Relaxed structures from a DFT study of Fe on Cd's site at the intrinsic stacking fault on (111) in CdTe (F-43m)

They can include metastable forms and reference structures, such as a clean host or a free molecule. Learned potentials proposed many of the starting structures, and made any amorphous part.

A guest at one site (Cd59FeTe60, charge +1, net moment 5 μB), relaxed in r2SCAN:
120
Lattice="13.9106 -8.0313 0 0 16.0625 0 0 0 18.9464" pbc="T T T"
Cd 4.637 0.037 0
Cd 2.351 3.997 0
Cd 6.923 3.997 0
Te 6.951 -3.984 2.833
Te 11.623 -4.027 2.833
Te 9.28 -0.004 2.819
Te 11.563 4.003 2.833
Te 0.026 8.011 2.832
Te 4.637 8.039 2.819
Te 9.248 8.012 2.832
Te 13.904 8.027 2.818
Te 2.323 12.079 2.833
Te 4.637 0.189 2.902
Te 2.483 3.921 2.903
Te 6.792 3.921 2.903
Cd 9.275 -5.354 3.775
Cd 2.308 -1.309 3.792
Cd 6.965 -1.31 3.791
Cd 11.605 -1.345 3.779
Cd 0.02 2.653 3.791
Fe 4.637 2.677 3.782
Cd 9.254 2.654 3.791
Cd 2.349 6.687 3.792
Cd 6.926 6.687 3.791
Cd 11.579 6.685 3.779
Cd 0.001 10.708 3.775
Cd 4.637 10.723 3.779
Te 4.637 2.677 6.414
Te 9.273 -5.354 6.614
Te 2.329 -1.342 6.619
Te 6.945 -1.343 6.618
Te 11.584 -1.334 6.613
Te 0.001 2.689 6.619
Te 9.272 2.689 6.619
Te 2.309 6.686 6.619
Te 6.964 6.686 6.619
Te 11.599 6.697 6.613
Te 0 10.709 6.614
Te 4.636 10.7 6.613
Cd 2.311 1.336 7.537
Cd 6.962 1.334 7.537
Cd 4.637 5.362 7.536
Cd 9.276 -2.679 7.575
Cd 13.893 -2.667 7.582
Cd 11.595 1.338 7.576
Cd 9.29 5.364 7.582
Cd 13.908 5.353 7.575
Cd 2.318 9.374 7.575
Cd 6.955 9.374 7.576
Cd 11.589 9.369 7.576
Cd 4.637 13.367 7.582
Te 11.596 -6.695 10.415
Te 4.637 -2.678 10.416
Te 9.274 -2.672 10.415
Te 2.334 1.347 10.377
Te 6.94 1.348 10.377
Te 11.588 1.337 10.415
Te 4.637 5.337 10.376
Te -0.001 5.355 10.417
Te 9.275 5.355 10.417
Te 2.322 9.367 10.415
Te 6.952 9.367 10.415
Te 0 13.39 10.414
Cd 9.274 -5.354 11.358
Cd 2.321 -1.33 11.354
Cd 6.953 -1.329 11.354
Cd 11.594 -1.339 11.376
Cd 0.009 2.675 11.354
Cd 4.636 2.678 11.375
Cd 9.265 2.675 11.354
Cd 2.325 6.686 11.354
Cd 6.949 6.686 11.354
Cd 11.591 6.692 11.376
Cd 0 10.709 11.358
Cd 4.637 10.71 11.376
Te 9.273 -5.354 14.201
Te 2.315 -1.335 14.202
Te 6.958 -1.335 14.202
Te 11.609 -1.348 14.221
Te 0.001 2.674 14.202
Te 4.637 2.677 14.213
Te 9.272 2.673 14.202
Te 2.322 6.694 14.202
Te 6.951 6.694 14.202
Te 11.575 6.683 14.22
Te 0 10.709 14.201
Te 4.637 10.728 14.22
Cd 9.278 -2.678 15.142
Cd 2.315 1.337 15.147
Cd 6.958 1.337 15.147
Cd 11.595 1.335 15.142
Cd 4.637 5.357 15.147
Cd 13.906 5.354 15.142
Cd 2.32 9.375 15.142
Cd 6.953 9.374 15.142
Cd 11.589 9.367 15.142
Cd 4.637 -2.654 15.17
Cd 0.02 5.343 15.171
Cd 9.254 5.343 15.17
Te 9.285 -2.683 17.988
Te 4.637 -2.646 18.026
Te 2.308 1.333 18
Te 6.965 1.333 18
Te 11.603 1.332 17.988
Te 0.027 5.338 18.026
Te 9.246 5.338 18.026
Te 13.899 5.348 17.987
Te 4.637 5.367 18
Te 2.317 9.384 17.987
Te 6.955 9.383 17.987
Te 11.579 9.364 17.987
Cd 6.961 -4.004 18.935
Cd 11.598 -4.026 18.935
Cd 9.293 -0.011 18.922
Cd 11.585 4.005 18.935
Cd 0.012 8.031 18.934
Cd 9.26 8.03 18.934
Cd 13.89 8.021 18.921
Cd 4.636 8.055 18.922
Cd 2.312 12.059 18.935

A guest at one site (Cd59FeTe60, charge +1, net moment 5 μB), relaxed in r2SCAN:
120
Lattice="13.9106 -8.0313 0 0 16.0625 0 0 0 18.9464" pbc="T T T"
Cd 11.587 -4.014 0.006
Cd 13.907 0.003 0.006
Cd 11.596 4.017 0.006
Cd 9.277 8.035 0.006
Cd 2.317 12.042 0.006
Cd 6.956 12.042 0.006
Te 6.956 -4.01 2.846
Te 11.595 -4.02 2.846
Te 0.005 0.004 2.815
Te 4.636 -0.005 2.825
Te 9.267 0.004 2.815
Te 2.314 4.018 2.825
Te 6.959 4.018 2.825
Te 11.587 4.012 2.846
Te 0.005 8.03 2.846
Te 4.636 8.024 2.814
Te 9.267 8.03 2.845
Te 2.316 12.052 2.845
Cd 4.636 2.677 3.733
Cd 9.273 -5.354 3.783
Cd 2.314 -1.329 3.784
Cd 6.958 -1.329 3.784
Cd 11.585 -1.335 3.764
Cd 0.006 2.669 3.784
Cd 9.267 2.669 3.784
Cd 2.328 6.691 3.784
Cd 6.945 6.691 3.784
Cd 11.598 6.697 3.763
Cd -0.001 10.709 3.783
Cd 4.636 10.701 3.763
Te 9.273 -5.354 6.629
Te 2.315 -1.323 6.636
Te 6.957 -1.323 6.636
Te 11.587 -1.336 6.61
Te 0.011 2.668 6.636
Te 4.636 2.677 6.587
Te 9.261 2.668 6.636
Te 2.332 6.687 6.636
Te 6.94 6.687 6.636
Te 11.595 6.695 6.61
Te -0.001 10.708 6.629
Te 4.636 10.704 6.609
Cd 13.905 -2.674 7.542
Cd 9.277 5.357 7.542
Cd 4.636 13.38 7.542
Cd 9.277 -2.676 7.568
Cd 11.592 1.335 7.568
Cd 2.343 1.353 7.573
Cd 6.93 1.353 7.574
Cd 4.636 5.326 7.573
Cd 13.906 5.356 7.568
Cd 2.321 9.372 7.568
Cd 6.952 9.372 7.568
Cd 11.591 9.366 7.568
Te 11.624 -6.683 10.416
Te 9.248 -2.654 10.416
Te 13.901 -2.671 10.394
Te 11.559 1.348 10.417
Te 9.282 5.36 10.394
Te 2.326 9.337 10.416
Te 6.947 9.337 10.416
Te 0.024 13.409 10.416
Te 4.636 13.375 10.393
Te 2.479 1.432 10.478
Te 6.792 1.432 10.478
Te 4.636 5.167 10.478
Cd 9.273 -5.354 11.355
Cd 2.352 -1.335 11.376
Cd 6.92 -1.335 11.376
Cd 11.581 -1.332 11.373
Cd 0.019 2.706 11.376
Fe 4.636 2.677 11.359
Cd 9.253 2.706 11.376
Cd 2.303 6.661 11.376
Cd 6.969 6.661 11.376
Cd 11.602 6.699 11.372
Cd -0.001 10.709 11.355
Cd 4.636 10.697 11.372
Te 4.636 2.677 13.993
Te 9.273 -5.354 14.199
Te 2.322 -1.34 14.208
Te 6.95 -1.34 14.208
Te 11.591 -1.338 14.21
Te 0 2.682 14.208
Te 9.272 2.682 14.208
Te 2.314 6.69 14.208
Te 6.959 6.69 14.208
Te 11.592 6.693 14.21
Te -0.001 10.708 14.199
Te 4.636 10.708 14.21
Cd 2.314 1.337 15.124
Cd 6.958 1.337 15.124
Cd 4.636 5.359 15.124
Cd 9.279 -2.682 15.162
Cd 13.904 -2.674 15.169
Cd 11.599 1.336 15.162
Cd 13.904 5.349 15.162
Cd 9.279 5.358 15.169
Cd 2.316 9.378 15.162
Cd 6.956 9.378 15.162
Cd 11.584 9.367 15.162
Cd 4.636 13.379 15.169
Te 11.594 -6.688 17.997
Te 9.268 -2.677 17.997
Te 13.903 -2.673 18.001
Te 11.589 1.343 17.997
Te 2.339 1.351 17.956
Te 6.933 1.351 17.956
Te 4.636 5.33 17.956
Te 9.281 5.359 18.001
Te 2.315 9.366 17.997
Te 6.957 9.366 17.997
Te 0.004 13.385 17.997
Te 4.636 13.377 18.001
Cd 0.014 0.009 18.916
Cd 4.636 -0.008 18.933
Cd 9.258 0.009 18.916
Cd 2.31 4.02 18.933
Cd 6.962 4.02 18.933
Cd 4.636 8.014 18.916

A guest at one site (Cd59FeTe60, charge +1, net moment 5 μB), relaxed in r2SCAN:
120
Lattice="13.9106 -8.0313 0 0 16.0625 0 0 0 18.9464" pbc="T T T"
Cd 11.606 -4.023 0.019
Cd 6.94 4.008 0.019
Cd 2.318 12.064 0.019
Te 6.966 -4.023 2.824
Te 4.646 -0.005 2.837
Te 9.285 -0.005 2.824
Te 13.908 0.014 2.823
Te 2.318 4.028 2.837
Te 11.58 4.008 2.824
Te 4.637 8.045 2.824
Te 9.26 8.026 2.823
Te 13.9 8.025 2.836
Te 11.618 -4.031 2.871
Te 6.928 4 2.87
Te 2.318 12.079 2.871
Cd 2.318 -1.299 3.787
Cd 6.974 -1.35 3.754
Cd 11.604 -1.337 3.775
Cd 0.033 2.658 3.785
Cd 4.603 2.658 3.785
Cd 9.267 2.667 3.774
Cd 13.903 2.688 3.774
Cd 2.317 6.717 3.755
Cd 6.942 6.694 3.775
Cd 11.571 6.682 3.754
Cd 4.642 10.719 3.774
Cd 9.278 10.698 3.774
Te 9.306 -5.367 6.619
Te 11.619 -1.359 6.62
Te 6.964 -1.343 6.598
Te 9.242 2.664 6.62
Te 2.318 6.704 6.598
Te 6.928 6.672 6.62
Te 11.582 6.688 6.598
Te 0.004 10.742 6.619
Te 4.632 10.742 6.619
Te 2.318 -1.148 6.689
Te 0.165 2.582 6.688
Te 4.472 2.582 6.688
Cd 9.285 -2.684 7.568
Cd 4.651 -2.646 7.581
Fe 2.318 1.339 7.577
Cd 6.933 1.312 7.582
Cd 11.592 1.338 7.563
Cd 0.035 5.35 7.582
Cd 4.602 5.349 7.581
Cd 9.261 5.347 7.569
Cd 13.897 5.387 7.58
Cd 11.614 9.342 7.582
Cd 2.318 9.384 7.569
Cd 6.956 9.37 7.563
Te 2.318 1.339 10.21
Te 4.641 -2.672 10.413
Te 9.272 -2.676 10.407
Te 6.953 1.332 10.414
Te 11.592 1.339 10.406
Te 0.005 5.356 10.414
Te 4.63 5.356 10.413
Te 9.275 5.355 10.408
Te 13.906 5.358 10.412
Te 2.318 9.368 10.408
Te 6.955 9.37 10.406
Te 11.593 9.364 10.414
Cd 13.904 -5.351 11.337
Cd 4.644 2.682 11.338
Cd 2.317 14.716 11.338
Cd 9.267 -5.348 11.367
Cd 6.962 -1.343 11.383
Cd 11.584 -1.336 11.367
Cd 9.279 2.683 11.367
Cd 2.318 6.701 11.383
Cd 6.963 6.695 11.367
Cd 11.585 6.688 11.383
Cd 0.002 10.701 11.367
Cd 4.634 10.701 11.367
Te 9.278 -5.356 14.205
Te 2.318 -1.32 14.175
Te 6.962 -1.342 14.22
Te 11.596 -1.342 14.205
Te 0.015 2.669 14.174
Te 4.62 2.668 14.175
Te 9.268 2.675 14.205
Te 2.318 6.701 14.22
Te 6.951 6.69 14.206
Te 11.585 6.689 14.219
Te 0 10.714 14.205
Te 4.636 10.714 14.205
Cd 11.601 -6.69 15.146
Cd 4.63 -2.671 15.146
Cd 6.946 1.341 15.146
Cd 11.591 1.339 15.147
Cd 0.002 5.346 15.146
Cd 4.634 5.346 15.146
Cd 6.955 9.371 15.147
Cd 0.006 13.392 15.146
Cd 9.284 -2.683 15.165
Cd 2.317 1.339 15.169
Cd 9.263 5.348 15.165
Cd 2.318 9.383 15.165
Te 11.593 -6.69 17.99
Te 4.633 -2.676 17.99
Te 9.289 -2.686 18.006
Te 13.909 -2.68 17.99
Te 2.318 1.339 18.001
Te 6.953 1.341 17.99
Te 11.592 1.339 17.985
Te 9.258 5.345 18.006
Te 4.637 5.352 17.99
Te 2.318 9.388 18.006
Te 6.955 9.37 17.985
Te 0.002 13.386 17.99
Cd 6.957 -4.016 18.925
Cd 4.641 -0.002 18.93
Cd 9.275 -0.002 18.925
Cd 2.318 4.021 18.93
Cd 11.589 4.015 18.925
Cd 0 8.034 18.924
Cd 4.636 8.034 18.925
Cd 9.271 8.029 18.924
Cd 13.906 8.029 18.929

A guest at one site (Cd59FeTe60, charge +1, net moment 5 μB), relaxed in r2SCAN:
120
Lattice="13.9106 -8.0313 0 0 16.0625 0 0 0 18.9464" pbc="T T T"
Cd 11.571 -4.004 0.009
Cd 9.276 0.004 0.004
Cd 13.905 0.002 0.004
Cd 6.974 4.028 0.01
Cd 11.592 4.011 0.005
Cd 4.64 8.033 0.004
Cd 9.268 8.035 0.004
Cd 2.317 12.024 0.01
Cd 6.953 12.042 0.005
Te 11.581 -4.01 2.839
Te 0.02 0.012 2.787
Te 4.614 0.012 2.788
Te 9.266 0.005 2.838
Te 13.908 -0.008 2.838
Te 2.317 3.991 2.788
Te 6.964 4.022 2.84
Te 11.598 4.019 2.838
Te 4.637 8.023 2.838
Te 9.279 8.037 2.838
Te 2.317 12.036 2.839
Te 6.946 12.05 2.838
Cd 9.265 -5.35 3.789
Cd 13.902 -5.351 3.763
Cd 6.934 -1.327 3.764
Cd 11.584 -1.334 3.789
Cd 4.642 2.681 3.763
Cd 9.28 2.68 3.79
Cd 13.909 2.669 3.79
Cd 2.317 6.67 3.764
Cd 6.961 6.698 3.79
Cd 11.611 6.704 3.763
Cd 4.636 10.7 3.79
Cd 2.316 14.717 3.763
Te 9.274 -5.355 6.629
Te 13.906 -5.352 6.602
Te 6.942 -1.331 6.611
Te 11.593 -1.339 6.629
Te 4.639 2.679 6.602
Te 9.271 2.676 6.63
Te 13.909 2.679 6.629
Te 2.317 6.679 6.611
Te 6.952 6.693 6.63
Te 11.603 6.7 6.611
Te 4.636 10.71 6.629
Te 2.317 14.72 6.602
Cd 2.317 1.339 7.519
Cd 11.597 -6.69 7.575
Cd 4.63 -2.672 7.575
Cd 9.264 -2.672 7.555
Cd 6.947 1.342 7.575
Cd 11.591 1.339 7.574
Cd 0 5.347 7.574
Cd 4.635 5.347 7.575
Cd 9.281 5.359 7.555
Cd 2.318 9.36 7.555
Cd 6.954 9.37 7.574
Cd 0.004 13.39 7.575
Te 11.602 -6.682 10.432
Te 9.267 -2.673 10.406
Te 13.906 -2.692 10.431
Te 2.317 1.339 10.378
Te 6.942 1.35 10.432
Te 11.591 1.339 10.423
Te 4.639 5.339 10.432
Te 9.278 5.358 10.406
Te 2.317 9.364 10.406
Te 6.954 9.37 10.423
Te 0.014 13.39 10.432
Te 4.62 13.391 10.432
Cd 6.952 -1.337 11.346
Cd 2.317 6.69 11.346
Cd 11.593 6.694 11.346
Cd 9.27 -5.346 11.361
Cd 2.317 -1.308 11.368
Cd 11.583 -1.34 11.361
Cd 0.024 2.663 11.366
Cd 4.609 2.663 11.368
Cd 9.274 2.684 11.36
Cd 6.962 6.691 11.361
Cd 0.004 10.703 11.361
Cd 4.63 10.704 11.36
Te 9.302 -5.361 14.21
Te 11.611 -1.36 14.21
Te 6.957 -1.34 14.196
Te 9.243 2.67 14.21
Te 2.317 6.698 14.196
Te 6.932 6.671 14.21
Te 11.586 6.691 14.196
Te 0.007 10.738 14.21
Te 4.627 10.738 14.21
Te 2.317 -1.152 14.272
Te 0.159 2.585 14.271
Te 4.474 2.584 14.273
Fe 2.316 1.339 15.142
Cd 11.591 1.339 15.147
Cd 6.954 9.37 15.147
Cd 4.645 -2.651 15.168
Cd 9.279 -2.681 15.162
Cd 6.937 1.317 15.168
Cd 0.026 5.349 15.167
Cd 4.607 5.349 15.167
Cd 9.264 5.35 15.163
Cd 13.899 5.381 15.167
Cd 11.609 9.348 15.167
Cd 2.317 9.379 15.162
Te 2.317 1.339 17.776
Te 11.591 -6.679 17.995
Te 9.26 -2.67 17.996
Te 13.897 -2.684 17.994
Te 11.591 1.339 17.988
Te 6.953 1.353 17.995
Te 4.647 5.347 17.995
Te 9.284 5.361 17.996
Te 2.317 9.356 17.996
Te 6.954 9.37 17.988
Te 0.011 13.38 17.995
Te 4.623 13.379 17.995
Cd 4.641 -0.004 18.899
Cd 2.317 4.023 18.899
Cd 13.905 8.029 18.897

A guest at one site (Cd59FeTe60, charge +1, net moment 5 μB), relaxed in r2SCAN:
120
Lattice="13.9106 -8.0313 0 0 16.0625 0 0 0 18.9464" pbc="T T T"
Cd 11.621 -4.021 0.007
Cd 4.617 -0.023 0.007
Cd 2.288 4.011 0.007
Cd 11.581 4.043 0.007
Cd 9.292 8.008 0.008
Cd 2.328 12.074 0.007
Te -0.001 0 2.623
Te 6.944 -4.01 2.831
Te 11.581 -4.023 2.833
Te 4.634 0.013 2.834
Te 9.273 0 2.825
Te 2.327 4.008 2.834
Te 6.964 4.021 2.832
Te 11.602 4.011 2.834
Te -0.001 8.02 2.831
Te 4.636 8.032 2.825
Te 9.274 8.044 2.834
Te 2.306 12.042 2.833
Cd 2.323 -1.342 3.742
Cd -0.001 2.684 3.742
Cd 11.586 6.69 3.741
Cd 9.255 -5.344 3.793
Cd 6.959 -1.336 3.787
Cd 11.587 -1.335 3.787
Cd 4.654 2.688 3.793
Cd 9.272 2.672 3.787
Cd 2.322 6.696 3.787
Cd 6.949 6.695 3.787
Cd -0.001 10.688 3.792
Cd 4.636 10.704 3.787
Te 9.268 -5.351 6.623
Te 2.297 -1.327 6.578
Te 6.951 -1.333 6.621
Te 11.588 -1.344 6.621
Te -0.001 2.654 6.578
Te 4.641 2.68 6.623
Te 9.279 2.677 6.622
Te 2.321 6.687 6.621
Te 6.957 6.698 6.622
Te 11.611 6.704 6.577
Te -0.001 10.703 6.623
Te 4.629 10.708 6.622
Cd 4.62 -2.668 7.548
Cd -0.001 5.336 7.548
Cd 9.288 5.363 7.548
Cd 11.587 -6.691 7.56
Cd 9.267 -2.677 7.579
Cd 2.322 1.341 7.56
Cd 6.958 1.343 7.579
Cd 11.594 1.333 7.579
Cd 4.642 5.355 7.579
Cd 2.315 9.364 7.579
Cd 6.951 9.375 7.579
Cd -0.001 13.381 7.56
Te 11.592 -6.693 10.406
Te 4.63 -2.674 10.398
Te 9.272 -2.685 10.423
Te 2.316 1.338 10.406
Te 6.947 1.343 10.423
Te 11.598 1.343 10.423
Te -0.001 5.347 10.398
Te 4.636 5.346 10.423
Te 9.278 5.358 10.398
Te 2.31 9.374 10.423
Te 6.961 9.374 10.423
Te -0.001 13.387 10.406
Cd 9.283 -5.36 11.384
Cd 2.315 -1.337 11.352
Cd 6.951 -1.34 11.352
Cd 11.593 -1.34 11.351
Cd -0.001 2.674 11.352
Cd 4.624 2.671 11.384
Cd 9.273 2.68 11.352
Cd 2.314 6.691 11.352
Cd 6.957 6.691 11.352
Cd 11.593 6.694 11.352
Cd -0.001 10.721 11.384
Cd 4.636 10.711 11.352
Te 9.301 -5.37 14.243
Te 2.327 -1.344 14.21
Te 6.965 -1.347 14.202
Te 11.593 -1.325 14.202
Te -0.001 2.689 14.21
Te 4.608 2.661 14.243
Te 9.26 2.672 14.202
Te 2.316 6.706 14.202
Te 6.943 6.685 14.202
Te 11.581 6.687 14.21
Te -0.001 10.741 14.243
Te 4.648 10.703 14.202
Cd 4.653 -2.687 15.138
Cd 9.286 -2.677 15.149
Cd 6.948 1.327 15.148
Cd 11.585 1.35 15.149
Cd 9.255 5.344 15.138
Cd -0.001 5.375 15.138
Cd 4.623 5.354 15.149
Cd 2.324 9.381 15.148
Cd 6.961 9.359 15.148
Cd 11.625 -6.712 15.158
Cd 2.284 1.319 15.16
Cd -0.001 13.425 15.159
Te 4.642 -2.681 17.982
Te 9.297 -2.697 17.994
Te 6.925 1.327 17.994
Te 11.596 1.37 17.994
Te 4.611 5.334 17.994
Te -0.001 5.361 17.982
Te 9.266 5.351 17.982
Te 2.312 9.401 17.994
Te 6.984 9.359 17.994
Te 11.753 -6.787 18.062
Te 2.155 1.244 18.063
Te -0.001 13.573 18.062
Fe 13.909 -8.032 18.935
Cd 6.966 -4.023 18.943
Cd 9.273 0 18.934
Cd 6.942 4.009 18.944
Cd -0.001 8.045 18.943
Cd 4.636 8.031 18.934
